Relaxed surfaces of KCu2S2 (I4/mmm)

Miller indices refer to the conventional cell with roughly a = 3.8 Å, c = 13.3 Å. A slab's termination, or an adsorbate's site, needn't be the most stable one. Unless it was free, the lattice is the bulk crystal's, which may come from another functional.

A (103) slab (12 Cu, 6 K and 12 S atoms), relaxed in r2SCAN+rVV10:
30
Lattice="3.7817 0 0 -1.8909 8.6501 0 0 0 31.2625" pbc="T T F"
S 1.891 0.202 8.288
Cu 1.891 2.509 8.258
S 0 3.606 8.526
K 1.891 6.229 8.492
Cu 0 1.189 9.116
Cu 1.891 0.032 10.622
S 0 6.407 11.183
K 1.891 3.731 11.341
S 0 1.037 11.526
Cu 1.891 7.441 12.07
Cu 0 6.172 13.493
S 0 3.905 14.024
K 1.891 1.219 14.192
S 1.891 7.189 14.391
Cu 1.891 4.924 14.922
Cu 0 3.666 16.34
S 0 1.401 16.872
K 0 7.371 17.071
S 1.891 4.685 17.238
Cu 1.891 2.418 17.769
Cu 0 1.149 19.192
S 1.891 7.553 19.736
K 0 4.859 19.921
S 1.891 2.183 20.079
Cu 0 8.558 20.641
Cu 1.891 7.401 22.147
S 1.891 4.984 22.736
K 0 2.361 22.77
Cu 0 6.082 23.005
S 0 8.388 22.974

A (001) slab (8 Cu, 4 K and 8 S atoms), relaxed in r2SCAN+rVV10:
20
Lattice="5.3482 0 0 0 5.3482 0 0 0 28.6207" pbc="T T F"
K 0 0 8.168
S 2.674 0 9.667
S 0 2.674 9.667
Cu 1.341 1.341 11.037
Cu 4.007 1.341 11.037
Cu 1.341 4.007 11.037
Cu 4.007 4.007 11.037
S 0 0 12.401
S 2.674 2.674 12.4
K 2.674 0 14.31
K 0 2.674 14.31
S 0 0 16.221
S 2.674 2.674 16.219
Cu 1.333 1.333 17.583
Cu 4.015 1.333 17.583
Cu 1.333 4.015 17.583
Cu 4.015 4.015 17.583
S 2.674 0 18.954
S 0 2.674 18.954
K 2.674 2.674 20.453

A (102) slab (14 Cu, 7 K and 14 S atoms), relaxed in r2SCAN+rVV10:
35
Lattice="3.7817 0 0 0 15.0926 0 0 0 26.741" pbc="T T F"
S 0 7.32 7.696
K 1.891 4.71 8.418
Cu 1.891 7.975 8.559
Cu 1.891 1.053 8.937
S 0 2.176 9.011
S 1.891 13.877 9.365
K 0 11.375 10.021
Cu 0 14.994 10.005
Cu 0 7.603 10.096
S 1.891 8.771 10.73
S 0 5.451 11.09
K 1.891 2.85 11.748
Cu 1.891 14.133 11.694
Cu 1.891 6.625 11.764
S 0 0.184 12.399
S 1.891 11.987 12.655
Cu 0 13.157 13.344
Cu 0 5.657 13.397
K 0 9.407 13.37
S 1.891 6.827 14.086
S 0 3.538 14.342
K 1.891 0.871 14.993
Cu 1.891 4.681 15.047
Cu 1.891 12.189 14.977
S 0 13.363 15.65
S 1.891 10.043 16.011
Cu 0 11.211 16.645
Cu 0 3.82 16.736
K 0 7.44 16.72
S 1.891 4.937 17.376
S 0 1.546 17.73
Cu 1.891 2.669 17.804
Cu 1.891 10.839 18.182
K 1.891 14.104 18.323
S 0 11.494 19.045

A (101) slab (16 Cu, 8 K and 16 S atoms), relaxed in r2SCAN+rVV10:
40
Lattice="7.0566 0 0 2.0267 7.2869 0 0 0 30.0901" pbc="T T F"
K 7.053 0.007 7.895
S 6.324 6.099 8.847
S 5.325 2.435 8.893
Cu 3.771 0.915 9.113
Cu 4.799 4.551 9.082
S 1.792 1.446 10.109
S 2.82 5.121 10.092
Cu 3.49 2.959 10.437
Cu 4.547 6.581 10.488
K 7.127 3.909 11.261
K 6.062 0.28 11.448
Cu 2.545 1.252 12.326
Cu 3.56 4.9 12.316
S 4.293 2.733 12.696
S 5.32 6.369 12.716
S 1.787 5.39 13.749
S 0.772 1.749 13.756
Cu 2.534 3.22 14.123
Cu 3.547 6.864 14.128
K 6.053 4.2 15.018
K 5.02 0.571 15.072
Cu 1.482 1.551 15.967
Cu 2.496 5.193 15.962
S 3.244 3.022 16.334
S 4.256 6.667 16.341
S 6.78 2.037 17.394
S 7.78 5.689 17.374
Cu 1.471 3.519 17.764
Cu 2.484 7.158 17.774
K 5.012 4.491 18.642
K 3.946 0.862 18.83
Cu 8.553 5.477 19.602
Cu 0.527 1.812 19.653
S 2.225 3.324 19.981
S 3.224 6.937 19.999
Cu 6.274 0.22 21.008
Cu 7.302 3.856 20.977
S 5.748 2.335 21.197
S 6.776 5.958 21.243
K 4.02 4.763 22.195
